Relaxed structures from a DFT study of interstitial Ag in Ta2O5 (C2/c)

They can include metastable forms and reference structures, such as a clean host or a free molecule. Learned potentials proposed many of the starting structures, and made any amorphous part.

A periodic cell (AgO50Ta20, net moment 1 μB), relaxed in DD-RSH-CAM:
71
Lattice="6.4114 -7.3006 0.0282 -7.7548 -2.4335 5.341 -5.068 -7.3006 -5.3974" pbc="T T T"
Ta -0.809 -13.472 -4.165
O -5.407 -6.729 -4.068
Ta -3.598 -10.959 -3.954
Ta -3.597 -6.151 -3.924
O -1.806 -14.961 -3.377
O -1.762 -10.055 -3.392
O -4.262 -9.478 -2.851
O -0.796 -12.41 -2.657
O 2.257 -12.028 -2.63
O -7.193 -9.996 -2.593
O -0.803 -7.535 -2.576
O -3.259 -11.842 -2.043
O 3.132 -9.409 -2.013
O -3.24 -6.998 -2.01
Ta -1.451 -10.955 -1.46
Ta -7.858 -8.506 -1.496
Ta -1.433 -6.047 -1.452
O -6.092 -12.758 -1.354
O 0.362 -10.325 -1.383
O -6.07 -7.845 -1.389
Ta -4.28 -13.387 -1.259
Ta -4.297 -8.5 -1.303
O 0.346 -5.408 -1.345
Ta 2.118 -6.074 -1.224
Ta 2.156 -10.909 -1.143
O -2.464 -14.26 -0.708
O -8.841 -11.834 -0.725
O -2.431 -9.402 -0.713
O 3.923 -7.043 -0.667
O -2.422 -4.528 -0.65
O -4.89 -9.985 -0.17
O -4.93 -14.84 -0.08
O -7.986 -14.491 -0.11
O 1.449 -7.57 -0.111
O -4.945 -5.115 -0.107
O 1.499 -2.707 -0.118
O -1.467 -11.922 0.081
O -7.927 -9.419 0.073
O -1.439 -7.037 0.09
O -1.44 -2.191 0.118
O -10.363 -10.085 0.623
O -3.953 -7.642 0.628
O -3.963 -12.487 0.654
O 2.438 -5.224 0.685
O -3.927 -2.763 0.66
Ta -8.575 -10.889 1.198
Ta -2.085 -8.515 1.179
Ta -8.543 -6.099 1.191
Ag -6.751 -13.433 1.29
O -6.723 -11.336 1.312
O -0.337 -9.226 1.32
O -6.768 -6.772 1.28
Ta -2.074 -3.661 1.253
Ta -4.858 -10.863 1.422
Ta -4.994 -6.14 1.394
O -0.314 -4.331 1.355
Ta 1.418 -8.519 1.451
O -3.095 -10.061 1.995
O -9.51 -7.641 1.957
O -3.138 -5.205 1.976
O -5.563 -9.418 2.543
O -5.625 -4.638 2.533
O 0.786 -7.072 2.584
O -2.126 -7.544 2.717
O -8.554 -5.132 2.749
O -4.648 -6.966 3.305
O -4.628 -2.123 3.329
Ta -2.817 -6.059 3.813
Ta -2.762 -10.973 3.927
O -0.994 -10.304 4.031
Ta -5.624 -3.674 4.066

A periodic cell (AgO50Ta20, charge +1), relaxed in HSE06:
71
Lattice="6.4114 -7.3006 0.0282 -7.7548 -2.4335 5.341 -5.068 -7.3006 -5.3974" pbc="T T T"
Ta -0.858 -13.454 -4.148
O -5.452 -6.744 -4.062
Ag 0.942 -10.971 -4.045
Ta -3.65 -10.929 -3.98
Ta -3.652 -6.119 -3.949
O -1.847 -14.941 -3.389
O -1.818 -10.04 -3.398
O -4.322 -9.439 -2.866
O -0.841 -12.397 -2.633
O 2.194 -12.002 -2.641
O -7.237 -9.977 -2.574
O -0.842 -7.52 -2.552
O -3.323 -11.803 -2.029
O 3.087 -9.376 -2.008
O -3.295 -6.964 -2.028
Ta -7.906 -8.473 -1.478
O -6.137 -12.691 -1.36
Ta -1.498 -10.92 -1.44
O 0.307 -10.256 -1.375
O -6.123 -7.793 -1.394
Ta -1.479 -6.011 -1.436
Ta -4.33 -13.335 -1.29
Ta -4.343 -8.468 -1.313
O 0.295 -5.345 -1.347
Ta 2.101 -10.87 -1.151
Ta 2.068 -6.036 -1.24
O -2.518 -14.215 -0.721
O -8.904 -11.797 -0.733
O -2.48 -9.37 -0.72
O 3.88 -7.001 -0.669
O -2.474 -4.487 -0.651
O -4.95 -9.968 -0.191
O -4.991 -14.82 -0.105
O -8.031 -14.465 -0.1
O 1.39 -7.55 -0.131
O -5.008 -5.095 -0.132
O 1.425 -2.688 -0.147
O -1.502 -11.883 0.105
O -7.981 -9.375 0.096
O -1.477 -6.997 0.108
O -1.48 -2.147 0.14
O -10.431 -10.063 0.627
O -3.998 -7.62 0.631
O -4.008 -12.469 0.655
O 2.396 -5.205 0.692
O -3.992 -2.746 0.67
Ta -8.633 -10.865 1.217
Ta -2.142 -8.482 1.196
Ta -8.591 -6.081 1.203
O -6.775 -11.316 1.303
O -0.386 -9.221 1.315
O -6.818 -6.776 1.274
Ta -2.118 -3.637 1.264
Ta -4.907 -10.84 1.409
Ta 1.362 -8.5 1.433
Ta -5.049 -6.112 1.381
O -0.362 -4.332 1.364
O -3.145 -10.036 1.992
O -9.57 -7.625 1.955
O -3.18 -5.178 1.978
O -5.624 -9.383 2.527
O -5.689 -4.597 2.506
O 0.723 -7.025 2.564
O -2.157 -7.516 2.74
O -8.586 -5.112 2.762
O -4.694 -6.926 3.306
O -4.681 -2.077 3.331
Ta -2.868 -6.02 3.825
Ta -2.811 -10.938 3.938
O -1.045 -10.239 4.027
Ta -5.678 -3.632 4.044

A periodic cell (AgO50Ta20, charge +3), relaxed in DD-RSH-CAM:
71
Lattice="6.4114 -7.3006 0.0282 -7.7548 -2.4335 5.341 -5.068 -7.3006 -5.3974" pbc="T T T"
Ta -0.83 -13.429 -4.133
O -5.415 -6.729 -4.072
Ta -3.605 -10.916 -3.996
Ta -3.608 -6.276 -3.847
O -1.821 -14.937 -3.369
O -1.779 -10.053 -3.408
O -4.255 -9.448 -2.852
O 2.055 -11.866 -2.845
O -0.802 -12.381 -2.643
O -7.226 -10.009 -2.615
O -0.845 -7.518 -2.621
O -3.275 -11.82 -2.063
O 3.143 -9.399 -2.02
O -3.324 -6.938 -2.029
Ta -1.421 -10.925 -1.451
Ta -7.849 -8.555 -1.503
Ta -1.423 -6.011 -1.469
O -6.089 -7.863 -1.394
Ta -4.139 -13.349 -1.347
O 0.354 -10.248 -1.349
Ta -4.323 -8.553 -1.261
O 0.336 -5.377 -1.347
Ta 2.122 -10.864 -1.161
Ta 2.091 -6.09 -1.195
O -6.097 -12.808 -1.131
O -2.525 -14.286 -0.721
O -8.871 -11.827 -0.741
O -2.463 -9.403 -0.7
O 3.924 -7.003 -0.668
O -2.458 -4.508 -0.697
O -4.977 -10.012 -0.165
O -4.941 -5.13 -0.213
O 1.468 -2.702 -0.162
O 1.434 -7.57 -0.122
O -5.007 -14.803 -0.025
O -8.035 -14.407 -0.028
O -1.449 -11.933 0.055
O -7.891 -9.486 0.069
O -1.462 -7.012 0.069
O -1.456 -2.18 0.128
O -3.889 -12.424 0.637
O -10.386 -10.084 0.607
O -3.971 -7.637 0.623
O -3.973 -2.762 0.626
O 2.413 -5.219 0.676
Ag -6.108 -13.409 0.791
Ta -8.553 -10.94 1.196
Ta -2.083 -8.461 1.175
O -6.785 -6.762 1.243
Ta -8.566 -6.064 1.221
Ta -2.077 -3.682 1.229
O -0.342 -9.196 1.319
Ta -5.028 -6.114 1.325
O -6.724 -11.625 1.406
Ta 1.421 -8.534 1.441
O -0.324 -4.327 1.392
Ta -4.832 -10.793 1.482
O -3.12 -10.022 2.003
O -9.595 -7.617 1.975
O -3.135 -5.2 1.969
O -5.659 -9.434 2.534
O -5.624 -4.623 2.478
O 0.749 -7.031 2.555
O -2.109 -7.512 2.738
O -8.539 -5.104 2.757
O -4.66 -6.968 3.282
O -4.651 -2.102 3.312
Ta -2.952 -6.113 3.806
Ta -2.761 -10.943 3.961
O -0.993 -10.279 4.027
Ta -5.634 -3.67 4.02

A periodic cell (AgO50Ta20, charge +2, atomic moments summing to 0.9 μB), relaxed in r2SCAN:
71
Lattice="6.4114 -7.3006 0.0282 -7.7548 -2.4335 5.341 -5.068 -7.3006 -5.3974" pbc="T T T"
Ta -0.729 -13.409 -4.115
Ta -3.658 -10.974 -3.98
O -5.389 -6.82 -4.027
Ta -3.617 -6.071 -4.005
O -1.801 -14.948 -3.418
O -1.814 -10.093 -3.39
O 2.123 -11.878 -2.861
O -4.328 -9.466 -2.878
O -7.173 -9.993 -2.626
O -0.768 -7.534 -2.618
O -0.778 -12.448 -2.538
O -3.298 -11.821 -2.039
O 3.123 -9.389 -1.992
O -3.273 -6.944 -2.049
Ta -7.942 -8.492 -1.592
Ta -1.44 -10.949 -1.451
Ta -4.297 -13.387 -1.355
O -6.065 -12.656 -1.378
O 0.326 -10.223 -1.37
Ta -1.423 -6.058 -1.447
O 0.351 -5.34 -1.366
Ta 2.092 -10.949 -1.266
Ta -4.223 -8.476 -1.346
O -6.094 -7.855 -1.322
Ta 2.121 -6.007 -1.163
O -2.45 -14.238 -0.721
O -8.9 -11.859 -0.743
O -2.503 -9.388 -0.736
O 3.961 -6.929 -0.654
O -2.46 -4.523 -0.724
O -4.961 -14.885 -0.22
O 1.431 -7.565 -0.163
O -4.984 -5.15 -0.208
O 1.418 -2.719 -0.165
O -4.978 -9.993 -0.102
O -8.022 -9.541 -0.033
O -7.839 -14.329 0.131
O -1.478 -11.869 0.139
O -1.436 -7.045 0.098
O -1.431 -2.136 0.12
O -3.981 -12.543 0.649
O -10.406 -10.106 0.637
O -3.926 -7.594 0.642
O -3.962 -2.791 0.635
O 2.459 -5.213 0.699
Ag -6.259 -8.552 0.877
Ta -8.577 -11.013 1.205
Ta -2.148 -8.523 1.245
Ta -8.573 -6.054 1.219
Ta -2.084 -3.63 1.192
O -6.761 -11.65 1.289
O -0.379 -9.268 1.282
O -0.342 -4.404 1.311
Ta 1.379 -8.575 1.372
O -6.747 -6.641 1.437
Ta -4.865 -5.961 1.439
Ta -4.955 -11.093 1.468
O -9.531 -7.639 1.925
O -3.16 -10.07 1.985
O -3.113 -5.189 1.985
O 0.753 -7.047 2.487
O -5.639 -4.523 2.493
O -5.641 -9.532 2.618
O -2.11 -7.56 2.809
O -8.573 -5.096 2.783
O -4.616 -6.954 3.334
O -4.659 -2.079 3.296
Ta -2.771 -10.876 3.93
O -1.008 -10.188 4.025
Ta -2.76 -6.074 3.954
Ta -5.661 -3.624 4.112
